Relaxed structures from a DFT study of cyclo[CH(SiH)CHCHCHCH] adsorbed on Sc/Si-terminated ScSi(010) (axes c < a < b)

They can include metastable forms and reference structures, such as a clean host or a free molecule. Learned potentials proposed many of the starting structures, and made any amorphous part.

A slab (C5H6Sc32Si33), relaxed in rev-vdW-DF2 with the first 32 atoms held:
76
Lattice="10.8048 0 0 -0.896 10.7675 0 0 0 25" pbc="T T F"
Sc 0.619 0.673 6
Sc 6.022 0.673 6
Sc 3.096 3.365 6
Sc 8.499 3.365 6
Sc 0.171 6.057 6
Sc 5.574 6.057 6
Sc 2.648 8.749 6
Sc 8.051 8.749 6
Si 3.321 0.673 6.562
Si 8.723 0.673 6.562
Si 0.395 3.365 6.562
Si 5.798 3.365 6.562
Si 2.873 6.057 6.562
Si 8.275 6.057 6.562
Si -0.053 8.749 6.562
Si 5.35 8.749 6.562
Si 4.559 2.019 8.182
Si 9.961 2.019 8.182
Si 1.634 4.711 8.182
Si 7.036 4.711 8.182
Si 4.111 7.403 8.182
Si 9.514 7.403 8.182
Si 1.186 10.095 8.182
Si 6.588 10.095 8.182
Sc 1.858 2.019 8.744
Sc 7.26 2.019 8.744
Sc 4.335 4.711 8.744
Sc 9.738 4.711 8.744
Sc 1.41 7.403 8.744
Sc 6.812 7.403 8.744
Sc 3.887 10.095 8.744
Sc 9.289 10.095 8.744
Sc 4.572 2.008 10.918
Sc 1.641 4.701 10.943
Sc 7.03 4.706 10.924
Sc 9.508 7.404 10.938
Sc 1.184 10.1 10.947
Sc 6.585 10.096 10.932
Sc 9.973 2.017 10.953
Sc 4.106 7.403 10.952
Si 1.858 2.014 11.51
Si 7.278 2.022 11.494
Si 4.335 4.714 11.472
Si 9.715 4.681 11.492
Si 1.426 7.431 11.492
Si 6.801 7.407 11.495
Si 3.881 10.084 11.512
Si 9.294 10.107 11.515
Si 0.147 6.056 12.976
Si 3.172 3.334 13.05
Si 8.042 8.762 13.138
Si 0.617 0.697 13.171
Si 6.032 0.665 13.159
Si 8.524 3.357 13.168
Si 5.542 6.049 13.153
Si 2.656 8.73 13.187
Sc 3.329 0.679 13.589
Sc 8.723 0.681 13.592
Sc 5.825 3.361 13.56
Sc 8.247 6.063 13.61
Sc 5.353 8.742 13.593
Sc 2.798 5.948 13.692
Sc -0.048 8.739 13.656
Sc 0.559 3.507 13.941
Si -0.335 6.567 15.277
H 8.966 6.077 15.528
C 1.867 4.685 15.674
H 2.746 5.312 15.946
H 2.904 2.687 16.006
C 1.975 3.252 15.98
C 0.708 2.762 16.339
C -0.24 3.795 16.287
C 0.506 5.119 16.261
H 0.484 1.71 16.526
H 9.518 3.709 16.57
H 0.627 5.486 17.309

A slab (C5H6Sc32Si33), relaxed in rev-vdW-DF2 with the first 32 atoms held:
76
Lattice="10.8048 0 0 -0.896 10.7675 0 0 0 25" pbc="T T F"
Sc 0.619 0.673 6
Sc 6.022 0.673 6
Sc 3.096 3.365 6
Sc 8.499 3.365 6
Sc 0.171 6.057 6
Sc 5.574 6.057 6
Sc 2.648 8.749 6
Sc 8.051 8.749 6
Si 3.321 0.673 6.562
Si 8.723 0.673 6.562
Si 0.395 3.365 6.562
Si 5.798 3.365 6.562
Si 2.873 6.057 6.562
Si 8.275 6.057 6.562
Si -0.053 8.749 6.562
Si 5.35 8.749 6.562
Si 4.559 2.019 8.182
Si 9.961 2.019 8.182
Si 1.634 4.711 8.182
Si 7.036 4.711 8.182
Si 4.111 7.403 8.182
Si 9.514 7.403 8.182
Si 1.186 10.095 8.182
Si 6.588 10.095 8.182
Sc 1.858 2.019 8.744
Sc 7.26 2.019 8.744
Sc 4.335 4.711 8.744
Sc 9.738 4.711 8.744
Sc 1.41 7.403 8.744
Sc 6.812 7.403 8.744
Sc 3.887 10.095 8.744
Sc 9.289 10.095 8.744
Sc 4.56 2.018 10.948
Sc 9.947 2.008 10.937
Sc 1.634 4.706 10.946
Sc 7.037 4.71 10.946
Sc 4.115 7.412 10.942
Sc 9.514 7.399 10.928
Sc 1.186 10.087 10.937
Sc 6.593 10.091 10.929
Si 1.832 1.998 11.498
Si 7.255 2.022 11.496
Si 4.351 4.736 11.494
Si 9.732 4.707 11.494
Si 1.408 7.405 11.496
Si 6.812 7.392 11.498
Si 3.884 10.102 11.492
Si 9.297 10.091 11.487
Si 3.107 3.349 13.042
Si 6.043 0.654 13.1
Si 0.166 6.058 13.132
Si 8.06 8.739 13.147
Si 0.623 0.652 13.163
Si 8.486 3.357 13.159
Si 5.589 6.052 13.173
Si 2.652 8.776 13.156
Sc 8.731 0.657 13.564
Sc 0.386 3.354 13.627
Sc 2.878 6.089 13.606
Sc 8.282 6.054 13.577
Sc -0.054 8.74 13.573
Sc 5.362 8.746 13.561
Sc 3.339 0.691 13.669
Sc 5.784 3.34 13.679
Si 2.564 4.046 15.263
H 1.142 3.349 15.557
H 6.617 1.682 16.031
H 3.757 10.591 15.987
C 4.5 0.895 16.142
C 5.555 1.897 16.156
C 3.303 1.513 16.419
C 5.001 3.124 16.433
H 2.331 1.033 16.544
C 3.53 2.967 16.594
H 5.537 4.06 16.599
H 3.13 3.372 17.541

A slab (C5H6Sc32Si33), relaxed in rev-vdW-DF2 with the first 32 atoms held:
76
Lattice="10.8048 0 0 -0.896 10.7675 0 0 0 25" pbc="T T F"
Sc 0.619 0.673 6
Sc 6.022 0.673 6
Sc 3.096 3.365 6
Sc 8.499 3.365 6
Sc 0.171 6.057 6
Sc 5.574 6.057 6
Sc 2.648 8.749 6
Sc 8.051 8.749 6
Si 3.321 0.673 6.562
Si 8.723 0.673 6.562
Si 0.395 3.365 6.562
Si 5.798 3.365 6.562
Si 2.873 6.057 6.562
Si 8.275 6.057 6.562
Si -0.053 8.749 6.562
Si 5.35 8.749 6.562
Si 4.559 2.019 8.182
Si 9.961 2.019 8.182
Si 1.634 4.711 8.182
Si 7.036 4.711 8.182
Si 4.111 7.403 8.182
Si 9.514 7.403 8.182
Si 1.186 10.095 8.182
Si 6.588 10.095 8.182
Sc 1.858 2.019 8.744
Sc 7.26 2.019 8.744
Sc 4.335 4.711 8.744
Sc 9.738 4.711 8.744
Sc 1.41 7.403 8.744
Sc 6.812 7.403 8.744
Sc 3.887 10.095 8.744
Sc 9.289 10.095 8.744
Sc 4.561 1.999 10.942
Sc 9.961 2.037 10.936
Sc 1.613 4.708 10.941
Sc 9.515 7.408 10.936
Sc 1.204 10.095 10.937
Sc 6.595 10.097 10.934
Sc 7.021 4.709 10.959
Sc 4.105 7.392 10.952
Si 1.858 2.019 11.484
Si 7.263 2.016 11.502
Si 4.312 4.69 11.485
Si 9.714 4.725 11.514
Si 1.405 7.401 11.507
Si 6.832 7.423 11.479
Si 3.903 10.073 11.512
Si 9.302 10.107 11.461
Si 0.624 0.678 13.143
Si 3.074 3.338 13.14
Si 5.56 6.067 13.069
Si 8.077 8.777 13.083
Si 6.036 0.633 13.164
Si 8.489 3.385 13.162
Si 0.135 6.065 13.168
Si 2.666 8.741 13.163
Sc 3.32 0.669 13.578
Sc 8.743 0.682 13.554
Sc 5.77 3.33 13.612
Sc 0.393 3.362 13.578
Sc 2.851 6.026 13.623
Sc -0.048 8.769 13.557
Sc 8.218 6.097 13.698
Sc 5.394 8.702 13.687
Si 5.018 5.213 15.3
H 3.554 5.808 15.557
H 6.699 9.63 15.983
H 8.814 7.955 16.053
C 6.64 8.549 16.137
C 7.776 7.646 16.173
C 5.498 7.836 16.425
C 7.333 6.381 16.475
C 5.852 6.411 16.632
H 4.493 8.238 16.564
H 7.95 5.503 16.673
H 5.487 5.994 17.587

A slab (C5H6Sc32Si33), relaxed in rev-vdW-DF2 with the first 32 atoms held:
76
Lattice="10.8048 0 0 -0.896 10.7675 0 0 0 25" pbc="T T F"
Sc 0.619 0.673 6
Sc 6.022 0.673 6
Sc 3.096 3.365 6
Sc 8.499 3.365 6
Sc 0.171 6.057 6
Sc 5.574 6.057 6
Sc 2.648 8.749 6
Sc 8.051 8.749 6
Si 3.321 0.673 6.562
Si 8.723 0.673 6.562
Si 0.395 3.365 6.562
Si 5.798 3.365 6.562
Si 2.873 6.057 6.562
Si 8.275 6.057 6.562
Si -0.053 8.749 6.562
Si 5.35 8.749 6.562
Si 4.559 2.019 8.182
Si 9.961 2.019 8.182
Si 1.634 4.711 8.182
Si 7.036 4.711 8.182
Si 4.111 7.403 8.182
Si 9.514 7.403 8.182
Si 1.186 10.095 8.182
Si 6.588 10.095 8.182
Sc 1.858 2.019 8.744
Sc 7.26 2.019 8.744
Sc 4.335 4.711 8.744
Sc 9.738 4.711 8.744
Sc 1.41 7.403 8.744
Sc 6.812 7.403 8.744
Sc 3.887 10.095 8.744
Sc 9.289 10.095 8.744
Sc 4.587 2.015 10.942
Sc 9.969 2.033 10.913
Sc 1.633 4.746 10.929
Sc 7.036 4.672 10.941
Sc 4.077 7.403 10.942
Sc 1.194 10.114 10.935
Sc 9.507 7.394 10.958
Sc 6.581 10.07 10.953
Si 1.874 2.048 11.443
Si 7.283 1.983 11.528
Si 4.337 4.71 11.484
Si 9.741 4.713 11.511
Si 1.38 7.431 11.539
Si 6.787 7.367 11.473
Si 3.884 10.095 11.527
Si 9.307 10.116 11.48
Si 0.653 0.76 13.039
Si 8.041 8.69 13.018
Si 3.1 3.367 13.139
Si 5.547 6.035 13.137
Si 6.044 0.663 13.186
Si 8.513 3.32 13.172
Si 0.158 6.084 13.173
Si 2.609 8.759 13.168
Sc 3.289 0.678 13.595
Sc 0.413 3.385 13.558
Sc 5.794 3.364 13.588
Sc 2.874 6.049 13.584
Sc 8.248 6.026 13.637
Sc 5.335 8.725 13.646
Sc 8.831 0.579 13.689
Sc -0.142 8.907 13.865
Si 7.336 8.156 15.321
H 7.762 6.64 15.556
C 9.394 10.222 15.6
H 9.732 0.39 15.826
C 0.029 10.248 15.895
H 1.53 0.383 15.982
C 8.867 8.92 16.227
C -0.667 8.088 16.282
C 0.427 8.949 16.305
H 1.458 8.657 16.51
H 10.155 7.041 16.579
H 8.532 9.11 17.279
